Relaxed structures: amorphous SiO2/HfO2 with an oxide layer of 75% Ta and 25% Rb

Each slab has the added oxide between SiO2 below and HfO2 above. Learned potentials melted, quenched and relaxed it. DFT then relaxed only its middle, for up to 12 steps.

A slab (Hf24O112Rb2Si24Ta6), relaxed in r2SCAN:
168
Lattice="10.5 0 0 0 10.5 0 0 0 30" pbc="T T F"
O 3.287 2.171 5.433
O 3.533 9.895 5.377
O 1.272 0.677 5.466
O 3.229 7.18 5.727
O 9.991 2.781 5.82
O 2.45 4.68 5.944
Si 2.821 0.724 5.98
O 5.011 3.895 6.121
O 9.232 0.253 6.169
Si 0.002 1.269 6.227
O 7.404 2.807 6.277
Si 3.462 3.5 6.34
Si 3.416 8.642 6.408
Si 2.376 6.126 6.638
Si 8.826 3.444 6.748
O 8.62 5.064 6.847
O 0.836 6.633 6.8
Si 6.089 3.212 7.124
O 1.993 8.897 7.204
O 4.726 8.61 7.341
O 7.237 9.408 7.295
O 6.768 6.92 7.541
Si 8.752 9.887 7.469
O 3.221 0.674 7.587
O 9.786 8.64 7.641
Si 0.744 7.982 7.73
O 0.48 1.343 7.787
O 5.498 1.942 7.947
O 3.233 3.182 7.939
Si 7.53 5.58 7.963
Si 6.188 8.374 7.959
O 6.457 4.384 8.176
O 3.021 6.167 8.153
O 9.069 2.975 8.29
Si 3.953 1.817 8.488
O 8.807 0.345 8.788
Si 9.789 1.639 8.847
O 1.102 7.58 9.265
O 8.165 5.699 9.477
Si 2.45 6.689 9.607
O 6.077 8.468 9.563
O 3.923 1.657 10.069
O 10.497 1.944 10.243
O 3.606 7.635 10.194
O 7.547 3.278 10.656
O 1.899 5.643 10.721
Si 4.931 8.406 10.715
Si 7.526 4.903 10.759
O 5.982 5.353 10.974
O 4.531 9.888 11.118
Si 4.512 0.956 11.415
Rb 9.985 7.669 11.612
O 5.997 1.458 11.783
Si 10.161 1.934 11.825
O 8.688 1.241 11.884
Si 7.394 2.223 11.908
O 5.479 7.656 12.031
O 8.409 5.335 12.075
O 2.341 3.49 12.184
Si 2.283 5.1 12.246
Si 5.3 6.058 12.272
O 3.753 5.715 12.434
O 10.036 3.408 12.49
O 0.922 1.246 12.56
O 3.525 1.196 12.65
Si 2.24 2.115 13.046
O 8.636 9.263 13.113
O 7.561 3.135 13.246
Si 8.809 4.205 13.22
O 1.333 5.655 13.425
O 6.014 5.554 13.594
O 2.196 2.32 14.613
O 9.274 4.77 14.652
O 10.162 7.598 14.679
Ta 8.794 9.15 14.853
O 4.372 3.892 15.029
Si 5.538 4.98 15.041
Ta 0.579 6.105 15.249
Rb 2.861 9.653 15.367
O 7.598 0.103 15.457
O 7.647 7.857 15.527
O 6.912 4.324 15.565
O 10.297 10.204 15.761
O 5.067 6.25 15.911
O 4.575 1.438 16.035
Ta 3.111 3.004 16.222
O 9.691 2.643 16.31
O 1.723 7.039 16.291
O 2.157 4.584 16.479
Ta 6.154 0.667 16.607
Ta 8.453 4.166 16.619
O 5.467 9.331 16.568
Hf 6.217 7.512 16.806
O 10.222 5.387 16.858
Ta 10.314 1.045 17.026
O 1.662 1.699 16.984
O 7.207 2.363 17.034
O 7.719 5.853 17.369
O 3.599 3.074 18.155
Hf 1.438 5.828 18.223
O 8.946 0.873 18.42
O 6.129 0.518 18.522
O 0.738 0.149 18.647
O 0.408 7.669 18.575
O 8.677 3.85 18.703
O 5.999 7.102 18.75
O 1.085 3.764 18.825
O 3.02 7.238 18.77
O 3.274 0.127 18.874
O 6.084 3.871 18.916
Hf 2.086 1.916 19.095
Hf 7.234 2.16 19.129
Hf 2.003 8.988 19.203
Hf 7.132 5.497 19.313
O 0.507 5.701 20.135
Hf 10.119 3.833 20.248
Hf 4.803 0.156 20.274
Hf 9.815 0.265 20.288
Hf 4.549 3.809 20.317
Hf 4.572 7.252 20.277
Hf 9.937 7.482 20.371
O 0.541 1.965 20.474
O 5.78 1.98 20.549
O 5.683 8.975 20.468
O 8.625 9.054 20.615
O 8.534 2.021 20.73
O 3.244 2.162 20.726
O 3.272 5.374 20.662
O 5.746 5.565 20.747
O 8.577 5.694 20.693
O 0.647 9.11 20.696
O 3.228 8.942 20.784
O 4.429 0.293 22.391
O 9.681 0.284 22.405
O 4.43 3.791 22.391
O 9.682 3.785 22.407
O 4.431 7.292 22.387
O 9.682 7.288 22.408
O 1.902 0.288 22.586
O 7.154 0.297 22.598
O 1.904 3.791 22.589
O 7.156 3.794 22.596
O 1.902 7.29 22.585
O 7.158 7.295 22.596
Hf 3.022 2.04 22.872
Hf 8.273 2.043 22.892
Hf 3.021 5.543 22.872
Hf 8.273 5.543 22.892
Hf 3.02 9.04 22.87
Hf 8.272 9.046 22.89
Hf 0.44 0.286 23.985
Hf 5.681 0.296 23.98
Hf 0.442 3.787 23.987
Hf 5.683 3.794 23.979
Hf 0.44 7.288 23.986
Hf 5.683 7.295 23.976
O 4.391 2.047 24.348
O 4.39 5.548 24.346
O 4.39 9.045 24.344
O 1.592 2.037 24.404
O 6.833 2.047 24.414
O 9.65 2.037 24.36
O 1.588 5.542 24.404
O 6.83 5.545 24.409
O 9.645 5.536 24.365
O 1.589 9.035 24.404
O 6.83 9.047 24.41
O 9.645 9.044 24.364

A slab (Hf24O112Rb2Si24Ta6), relaxed in r2SCAN:
168
Lattice="10.5 0 0 0 10.5 0 0 0 30" pbc="T T F"
O 6.418 1.572 5.489
O 6.151 4.342 5.514
O 4.098 6.416 5.49
O 1.29 6.825 5.534
O 9.166 7.465 5.634
O 8.534 3.008 5.661
O 7.341 9.453 5.795
O 0.769 2.7 6.06
Si 6.956 3.012 6.058
O 10.021 4.987 6.123
Si 5.498 5.743 6.122
O 6.619 6.899 6.066
O 4.811 10.078 6.054
Si 6.309 0.128 6.248
Si 2.75 7.057 6.229
Si 10.364 6.546 6.264
Si 7.791 7.989 6.348
O 2.642 0.963 6.519
Si 9.867 3.431 6.469
O 2.774 8.665 6.46
Si 3.431 10.082 6.882
Si 2.055 2.389 7.017
O 3.116 3.634 7.037
O 5.06 5.32 7.628
O 2.64 6.227 7.622
O 6.863 2.955 7.691
O 6.517 0.387 7.833
O 10.346 6.828 7.875
O 9.66 3.035 8.044
Si 3.524 4.917 7.981
O 8.091 8.083 7.956
O 3.594 10.123 8.489
O 1.585 2.335 8.575
Si 6.589 1.735 8.718
Si 9.029 7.041 8.795
O 8.13 5.674 8.969
O 5.033 2.091 9.31
Si 0.168 2.683 9.254
O 3.52 4.675 9.582
Si 3.351 9.734 10.031
O 7.438 1.444 10.09
O 9.725 7.64 10.091
O 10.422 1.38 10.179
O 0.213 3.973 10.202
O 3.717 8.209 10.447
O 1.778 9.944 10.37
O 6.042 5.085 10.518
Si 7.526 5.665 10.529
Si 4.059 1.911 10.642
O 4.234 0.289 10.915
O 2.422 1.936 10.909
Si 4.501 4.743 10.879
Si 1.214 0.812 11.026
O 8.509 9.693 11.018
O 7.563 7.159 11.265
Si 8.878 8.182 11.345
O 8.519 4.771 11.439
Si 7.755 0.556 11.459
O 4.478 3.244 11.536
Si 10.12 4.535 11.582
O 0.501 5.839 11.857
O 4.016 5.961 11.867
Si 3.626 7.55 11.935
O 6.42 10.462 12.186
O 0.69 0.538 12.518
O 8.634 1.356 12.537
O 2.142 7.716 12.597
O 9.875 8.061 12.613
O 10.261 3.556 12.846
Si 0.655 7.066 12.888
O 4.669 8.395 12.868
Si 5.693 9.6 13.341
Ta 10.232 1.857 13.601
O 4.799 0.17 14.229
O 1.463 2.152 14.343
O 6.629 2.449 14.413
O 0.57 6.596 14.398
O 6.746 8.943 14.367
Rb 6.559 5.237 14.689
O 9.456 1.829 15.33
Ta 5.574 1.475 15.406
Rb 2.944 8.665 15.503
O 9.245 4.889 15.82
O 9.181 8.044 15.764
O 4.102 2.494 15.92
Hf 2.143 2.154 16.157
Ta 10.178 6.519 16.182
Hf 7.475 8.872 16.262
O 6.452 0.24 16.628
O 1.677 0.35 16.681
Hf 9.104 3.175 16.83
O 1.395 6.959 16.817
O 0.933 3.562 16.901
O 6.505 7.308 16.898
O 7.064 3.592 17.018
O 9.744 6.556 18.116
O 7.958 9.332 18.198
O 2.497 2.147 18.422
O 10.463 1.773 18.508
O 7.86 1.868 18.51
O 9.646 4.159 18.519
O 4.678 5.815 18.464
O 2.565 8.909 18.46
O 5.323 1.932 18.607
O 0.038 9.069 18.612
Hf 1.323 0.127 18.662
O 5.366 8.9 18.707
Ta 6.133 7.012 18.785
Hf 1.194 7.355 18.788
Hf 6.532 0.176 18.865
Ta 6.639 3.437 18.902
Ta 1.138 3.544 18.925
O 1.799 5.332 18.894
O 7.174 5.344 18.872
Hf 8.974 5.566 19.908
O 7.766 7.351 19.988
Hf 9.083 8.975 20.003
Hf 9.177 1.844 20.121
Hf 3.856 1.957 20.065
Hf 3.581 5.453 20.135
Hf 3.821 8.958 20.076
O 2.713 0.25 20.176
O 2.626 7.245 20.337
O 7.905 0.152 20.37
O 7.889 3.542 20.368
O 2.64 3.596 20.37
O 5.192 3.763 20.361
O 5.201 0.207 20.513
O 10.469 0.191 20.537
O 5.144 7.142 20.544
O 10.341 7.145 20.501
O 0.063 3.514 20.584
O 4.044 1.923 22.183
O 9.294 1.923 22.186
O 4.044 5.426 22.184
O 9.294 5.424 22.186
O 4.045 8.923 22.183
O 9.295 8.922 22.185
O 1.322 1.921 22.386
O 6.573 1.923 22.381
O 1.322 5.42 22.384
O 6.573 5.422 22.381
O 1.323 8.921 22.383
O 6.573 8.923 22.38
Hf 0.212 0.169 22.671
Hf 5.462 0.174 22.668
Hf 0.21 3.67 22.672
Hf 5.461 3.673 22.667
Hf 0.21 7.17 22.671
Hf 5.46 7.173 22.666
Hf 2.798 1.92 23.771
Hf 8.047 1.921 23.771
Hf 2.798 5.42 23.771
Hf 8.047 5.422 23.771
Hf 2.799 8.919 23.77
Hf 8.046 8.922 23.77
O 4.095 0.172 24.14
O 9.344 0.171 24.143
O 4.093 3.672 24.139
O 9.343 3.673 24.145
O 4.094 7.173 24.142
O 9.343 7.173 24.145
O 1.653 0.169 24.196
O 6.902 0.173 24.193
O 1.652 3.67 24.199
O 6.902 3.674 24.194
O 1.654 7.17 24.196
O 6.902 7.173 24.192

A slab (Hf24O112Rb2Si24Ta6), relaxed in r2SCAN:
168
Lattice="10.5 0 0 0 10.5 0 0 0 30" pbc="T T F"
O 2.559 4.74 5.428
O 4.433 6.752 5.442
O 5.259 4.156 5.498
O 10.474 4.151 5.765
Si 4.066 5.213 5.876
O 2.59 8.597 5.875
O 5.133 9.379 5.938
O 5.955 1.586 5.983
O 7.864 3.404 6.176
O 10.284 9.016 6.153
Si 4.122 8.143 6.281
Si 6.244 3.152 6.362
Si 1.242 4.993 6.38
O 0.971 6.608 6.411
O 7.634 10.082 6.439
Si 6.064 0.06 6.596
Si 1.165 8.214 6.583
Si 9.262 3.897 6.84
Si 8.955 9.348 7.079
O 3.843 5.244 7.475
O 9.126 5.378 7.482
O 8.441 7.936 7.652
O 5.896 3.523 7.908
O 1.379 4.453 7.932
O 4.256 7.725 7.879
O 5.434 0.229 8.096
O 9.848 2.943 8.055
O 1.408 8.662 8.116
O 6.817 6.023 8.256
Si 8.358 6.497 8.332
O 9.446 10.3 8.293
Si 3.867 6.323 8.669
Si 0.545 3.571 9.029
Si 6.134 4.733 8.97
O 1.451 2.272 9.496
Si 5.967 0.045 9.593
O 2.641 6.73 9.569
Si 1.574 7.933 9.575
O 7.392 9.836 9.643
O 4.848 5.471 9.67
Si 8.908 10.35 9.861
O 8.42 6.738 9.953
O 0.292 7.09 10.004
O 7.08 4.171 10.103
O 6.262 1.493 10.275
O 0.009 4.241 10.37
O 4.979 9.658 10.538
O 3.847 1.822 10.611
Si 9.497 7.542 10.843
O 1.873 8.952 10.778
O 9.532 9.172 10.756
O 9.025 1.175 10.86
Si 2.284 2.027 10.866
Si 5.223 1.902 11.439
O 2.204 3.418 11.683
Si 6.871 4.218 11.689
O 1.753 0.783 11.752
Si 0.697 3.977 11.844
O 5.568 3.323 12.094
Si 8.99 2.116 12.222
O 8.2 3.513 12.186
Si 1.995 9.747 12.173
Si 4.934 9.711 12.17
O 6.749 5.666 12.326
O 9.41 7.263 12.422
O 0.749 5.378 12.525
O 5.336 0.741 12.58
O 10.461 2.695 12.551
O 3.47 9.451 12.733
O 5.882 8.598 12.839
O 1.102 9.314 13.449
O 8.259 1.464 13.544
Ta 5.803 6.772 13.537
O 4.202 6.147 13.787
Ta 0.067 6.544 13.868
Rb 8.052 9.341 14.294
O 1.821 6.658 14.498
O 9.759 5.208 14.788
O 10.159 8.077 15.066
Si 0.811 9.235 15.098
Ta 7.443 2.226 15.184
O 6.595 6.767 15.19
O 6.51 3.78 15.355
O 0.297 0.198 15.515
O 5.969 0.967 15.514
O 9.065 2.995 15.963
O 1.903 8.725 16.217
Hf 2.494 6.79 16.351
O 8.115 0.961 16.585
Ta 9.897 4.651 16.692
O 0.992 5.629 16.856
Hf 6.374 5.596 16.931
Hf 10.087 1.256 17.038
Rb 3.94 2.831 16.975
O 8.371 5.694 16.961
O 4.33 6.317 16.954
Ta 6.287 10.42 17.135
O 0.68 3.023 17.179
O 4.804 9.302 17.217
O 7.562 9.106 17.338
O 6.488 3.968 18.115
O 10.409 10.203 18.367
O 6.302 6.91 18.48
O 6.216 1.134 18.571
O 2.365 7.054 18.602
O 9.694 4.468 18.725
Hf 4.46 7.91 18.746
O 2.3 1.706 18.811
O 9.534 2.014 18.946
O 9.707 7.439 18.94
Hf 1.077 3.251 19.245
Hf 7.773 8.154 19.181
Hf 0.954 8.597 19.151
Hf 7.89 3.299 19.325
O 2.811 4.435 19.267
O 2.951 9.382 19.346
O 5.788 9.075 19.769
O 8.127 9.888 20.201
Hf 2.591 0.568 20.366
Hf 9.715 0.558 20.376
Ta 2.46 5.913 20.366
Hf 9.56 5.856 20.422
Hf 6.22 0.393 20.475
O 4.077 6.91 20.622
O 8.072 4.571 20.685
O 0.827 4.728 20.703
O 0.801 9.835 20.712
O 4.426 1.326 20.813
O 7.76 1.833 20.821
O 0.985 7.197 20.801
O 0.872 1.929 20.871
O 8.059 7.195 20.903
O 2.636 0.654 22.523
O 6.134 0.654 22.523
O 9.637 0.654 22.524
O 2.634 5.905 22.522
O 6.136 5.905 22.522
O 9.637 5.905 22.521
O 2.636 3.179 22.715
O 6.136 3.18 22.718
O 9.633 3.18 22.715
O 2.635 8.431 22.714
O 6.136 8.431 22.717
O 9.635 8.431 22.715
Hf 0.884 2.065 23.005
Hf 4.385 2.065 23.006
Hf 7.884 2.065 23.007
Hf 0.884 7.315 23.004
Hf 4.385 7.316 23.004
Hf 7.885 7.316 23.005
Hf 2.636 4.651 24.105
Hf 6.136 4.652 24.105
Hf 9.635 4.652 24.105
Hf 2.635 9.901 24.106
Hf 6.136 9.901 24.107
Hf 9.636 9.901 24.107
O 0.886 0.696 24.481
O 4.385 0.695 24.482
O 7.885 0.694 24.48
O 0.884 3.504 24.528
O 4.385 3.504 24.531
O 7.885 3.503 24.534
O 0.884 5.946 24.478
O 4.384 5.945 24.478
O 7.887 5.945 24.478
O 0.886 8.753 24.53
O 4.384 8.753 24.53
O 7.886 8.753 24.532

A slab (Hf24O112Rb2Si24Ta6), relaxed in r2SCAN:
168
Lattice="10.5 0 0 0 10.5 0 0 0 30" pbc="T T F"
O 8.712 0.802 5.411
O 0.924 1.578 5.525
O 3.571 0.845 5.578
O 3.072 6.178 5.566
O 9.361 3.34 5.653
O 2.744 3.464 5.666
O 6.132 10.405 5.809
O 8.337 8.736 5.852
Si 9.87 1.815 5.99
O 0.664 5.128 5.974
O 4.128 8.732 6.036
Si 2.43 1.911 6.095
O 8.807 6.131 6.062
Si 2.249 4.91 6.215
Si 7.721 10.218 6.154
Si 4.583 10.281 6.335
Si 9.651 4.77 6.396
Si 3.612 7.319 6.623
Si 8.448 7.494 6.892
O 4.711 6.505 7.501
O 9.931 1.533 7.594
O 7.008 7.413 7.586
O 2.352 7.602 7.632
O 2.51 1.845 7.722
O 2.392 4.998 7.84
O 7.852 10.403 7.767
O 4.439 0.126 7.938
O 9.295 4.494 7.969
O 9.434 7.773 8.17
O 7.606 2.42 8.263
Si 8.604 1.15 8.448
O 6.715 4.896 8.351
Si 6.062 6.389 8.361
Si 3.667 1.329 8.74
Si 7.96 3.932 8.721
Si 2.115 6.365 8.671
O 4.771 2.489 9.116
O 0.648 6.352 9.346
Si 10.019 7.467 9.64
O 2.888 0.485 9.854
O 3.1 6.455 9.944
O 5.793 6.935 9.86
O 9.046 1.008 10.02
O 8.3 4.062 10.259
O 0.257 8.713 10.445
O 8.814 6.922 10.576
O 6.684 1.096 10.748
Si 5.404 2.116 10.682
O 4.721 9.223 10.92
Si 5.381 7.76 11.188
Si 3.625 10.407 11.167
O 5.878 3.53 11.294
Si 8.189 1.191 11.414
Si 2.902 6.33 11.537
O 4.356 1.292 11.649
Si 7.444 3.897 11.606
Si 1.097 8.796 11.845
O 2.572 4.828 11.997
Si 8.02 6.817 11.983
O 6.769 7.863 12.026
O 2.389 9.787 11.991
O 4.319 6.907 12.107
O 1.696 7.292 12.087
O 8.15 2.598 12.263
O 7.42 5.329 12.319
O 8.752 0.172 12.527
O 10.42 4.643 12.72
Si 1.474 4.328 13.108
O 0.235 9.201 13.132
O 8.964 7.098 13.234
O 1.762 2.802 13.514
Si 9.701 10.275 13.81
Ta 10.108 5.903 14.271
O 1.523 5.402 14.368
O 0.12 0.946 14.576
Rb 2.692 7.975 14.751
O 5.212 9.615 14.997
O 8.905 9.783 15.109
Ta 1.88 1.963 15.286
Rb 6.685 7.304 15.301
O 10.377 7.311 15.502
O 3.1 0.63 15.567
O 9.276 5.045 15.638
O 2.92 3.386 15.831
Ta 4.754 10.335 16.527
Hf 9.79 0.454 16.584
O 5.386 1.722 16.779
O 0.8 9.514 16.837
O 0.823 1.894 16.903
O 8.148 1.399 17.034
O 5.803 4.924 17.02
Hf 4.363 3.571 17.216
Ta 9.779 6.476 17.2
O 3.509 8.946 17.222
O 6.419 9.313 17.348
O 1.569 6.765 17.408
O 8.006 6.525 17.702
Ta 1.839 8.624 18.062
O 10.207 5.041 18.297
Hf 6.818 1.805 18.385
O 3.392 4.823 18.521
O 3.25 2.247 18.58
O 10.118 0.397 18.69
O 10.217 7.756 18.663
O 5.045 0.117 18.827
Hf 6.636 5.212 18.885
O 5.531 3.397 18.975
O 8.019 3.352 19.036
Hf 1.343 1.653 19.108
Hf 1.632 5.545 19.147
O 5.652 7.195 19.065
Ta 6.279 9.067 19.192
O 2.21 10.18 19.323
O 1.002 3.564 19.521
O 7.378 0.378 19.679
O 2.428 7.501 19.673
Hf 9.557 3.89 20.213
O 7.886 8.603 20.167
Hf 3.851 3.506 20.343
O 8.164 5.559 20.276
Hf 9.232 0 20.413
Hf 9.338 7.211 20.421
Hf 3.842 0.388 20.467
Hf 4.122 6.862 20.487
O 10.144 1.85 20.789
O 5.382 5.244 20.754
O 0.157 5.619 20.838
O 4.959 8.949 20.795
O 2.509 1.861 20.874
O 5.138 1.879 20.936
O 2.833 5.275 20.854
O 10.406 8.945 20.964
O 9.325 0.149 22.535
O 4.072 0.154 22.536
O 4.073 3.642 22.527
O 9.328 3.66 22.527
O 4.079 7.131 22.533
O 9.331 7.16 22.526
O 1.351 0.151 22.741
O 6.597 0.152 22.731
O 1.35 3.653 22.729
O 6.602 3.651 22.715
O 6.604 7.147 22.716
O 1.358 7.154 22.726
Hf 0.239 1.903 23.019
Hf 5.481 1.903 23.017
Hf 0.238 5.406 23.012
Hf 5.482 5.398 23.011
Hf 0.238 8.901 23.024
Hf 5.49 8.897 23.014
Hf 2.823 0.149 24.125
Hf 8.069 0.153 24.115
Hf 2.822 3.649 24.116
Hf 8.066 3.655 24.107
Hf 2.821 7.145 24.118
Hf 8.072 7.151 24.107
O 1.671 1.904 24.549
O 4.112 1.902 24.493
O 6.919 1.908 24.54
O 9.358 1.909 24.481
O 1.669 5.404 24.545
O 4.112 5.389 24.487
O 6.917 5.402 24.537
O 9.359 5.41 24.478
O 4.114 8.893 24.481
O 6.923 8.899 24.539
O 9.361 8.902 24.491
O 1.673 8.895 24.555

A slab (Hf24O112Rb2Si24Ta6), relaxed in r2SCAN:
168
Lattice="10.5 0 0 0 10.5 0 0 0 30" pbc="T T F"
O 4.519 5.859 5.415
O 4.384 8.617 5.516
O 6.736 7.377 5.554
O 4.951 3.143 5.749
O 8.844 5.83 5.892
Si 5.155 7.275 5.938
O 5.227 0.574 5.951
O 8.979 3.137 6.091
O 2.621 10.382 6.203
O 0.638 4.596 6.348
Si 4.517 4.554 6.406
Si 4.161 9.939 6.423
Si 8.043 7.101 6.488
O 8.569 0.456 6.597
Si 9.541 4.578 6.607
O 9.036 8.365 6.55
O 1.422 2.11 6.658
Si 5.426 1.963 6.766
Si 8.461 1.982 7.113
O 3.075 4.313 7.099
Si 1.598 0.597 7.239
Si 1.624 3.633 7.213
O 6.899 2.22 7.332
Si 9.264 9.726 7.387
O 0.322 10.137 7.432
O 5.689 4.797 7.513
O 5.017 7.252 7.564
O 7.51 6.721 7.986
O 4.508 1.939 8.12
O 4.37 9.854 8.062
O 9.303 4.631 8.241
Si 6.006 6.187 8.285
O 9.339 2.092 8.494
O 2.257 0.732 8.717
O 1.1 3.578 8.766
Si 3.866 0.668 8.904
O 8.564 9.489 8.854
Si 10.008 3.449 9.126
O 5.526 6.016 9.793
O 4.386 0.851 10.364
O 8.499 7.297 10.363
Si 8.421 8.929 10.444
Rb 1.712 7.571 10.54
Rb 7.07 2.471 10.57
O 9.967 3.473 10.697
O 7.05 9.39 11.202
Si 5.626 5.921 11.425
O 9.641 9.449 11.375
O 7.138 5.298 11.604
Si 8.402 6.361 11.724
O 1.755 4.861 11.756
Si 0.226 4.325 11.914
O 9.832 5.654 11.862
Si 4.356 0.747 11.997
O 4.366 5.086 11.989
O 5.564 7.381 12.029
O 4.689 9.701 12.225
Si 6.047 8.866 12.447
O 2.883 1.111 12.467
O 5.498 1.738 12.514
Si 2.968 5.185 12.892
O 8.183 7.364 12.905
O 0.568 0.24 13.048
O 0.718 8.119 12.979
Si 10.185 9.398 12.953
O 0.085 3.326 13.14
O 7.916 2.329 13.199
O 2.817 6.756 13.352
Si 2.032 0.477 13.707
Si 9.242 2.868 13.996
O 2.882 4.09 14.024
O 6.447 9.025 14.004
O 2.627 9.487 14.02
Si 1.971 7.994 14.062
O 9.204 9.255 14.212
Ta 6.277 1.914 14.357
O 8.809 4.274 14.682
O 4.824 0.867 14.891
O 2.048 1.55 14.896
O 9.771 1.682 14.903
O 6.804 6.297 14.901
Ta 8.001 7.797 14.871
O 5.978 3.593 15.108
O 7.294 0.873 15.577
Ta 1.898 3.321 15.64
O 1.01 5.166 15.611
O 1.533 7.735 15.565
O 9.288 6.693 15.773
Ta 7.341 4.724 15.888
Hf 5.633 9.861 16.067
O 7.309 8.611 16.426
O 4.139 8.759 16.444
Hf 9.051 1.337 16.719
O 0.485 2.757 16.826
O 3.229 3.511 16.844
Ta 0.515 6.542 16.752
O 7.971 3.054 16.856
O 7.002 5.221 17.621
O 8.939 10.197 17.919
O 5.819 10.322 17.978
O 0.552 5.273 18.134
O 2.359 7.101 18.13
O 9.135 7.332 18.315
Hf 3.74 8.576 18.391
O 2.175 9.802 18.419
Hf 7.603 8.655 18.511
O 2.203 1.836 18.635
O 9.281 2.014 18.637
O 5.715 2.473 18.624
O 5.739 7.733 18.567
Hf 0.532 3.237 18.861
Hf 3.812 3.207 18.857
Hf 7.583 3.427 18.955
O 4.355 5.065 19.228
O 9.416 4.247 19.564
O 2.113 4.13 19.765
Ta 2.143 0.419 19.931
Hf 5.727 0.758 19.919
Hf 2.249 6.111 19.885
Hf 9.272 0.528 20.044
Hf 9.152 6.167 19.973
Hf 5.731 6.282 19.959
O 4.008 10.051 20.028
O 7.453 10.017 20.064
O 7.19 4.931 20.183
O 0.466 10.015 20.257
O 3.862 7.313 20.407
O 7.547 7.431 20.405
O 0.475 1.983 20.502
O 4.008 2.021 20.493
O 7.465 2.023 20.473
O 0.481 6.925 20.461
O 2.219 0.84 22.123
O 5.711 0.838 22.124
O 9.206 0.837 22.125
O 2.215 6.096 22.098
O 5.709 6.091 22.102
O 9.207 6.093 22.099
O 2.216 3.366 22.308
O 5.711 3.364 22.318
O 9.212 3.363 22.314
O 2.218 8.623 22.296
O 5.72 8.621 22.299
O 9.216 8.621 22.297
Hf 3.963 2.248 22.61
Hf 7.46 2.25 22.611
Hf 0.464 2.252 22.605
Hf 0.466 7.506 22.576
Hf 3.967 7.504 22.578
Hf 7.466 7.503 22.581
Hf 2.215 4.844 23.687
Hf 5.711 4.844 23.694
Hf 9.213 4.844 23.689
Hf 2.219 10.082 23.7
Hf 5.718 10.082 23.703
Hf 9.216 10.082 23.702
O 0.462 6.136 24.048
O 0.465 0.877 24.075
O 3.965 0.876 24.084
O 7.46 0.878 24.086
O 0.465 3.696 24.123
O 3.96 3.694 24.13
O 7.463 3.697 24.129
O 3.961 6.136 24.055
O 7.46 6.136 24.057
O 0.467 8.934 24.114
O 3.969 8.932 24.114
O 7.47 8.933 24.12
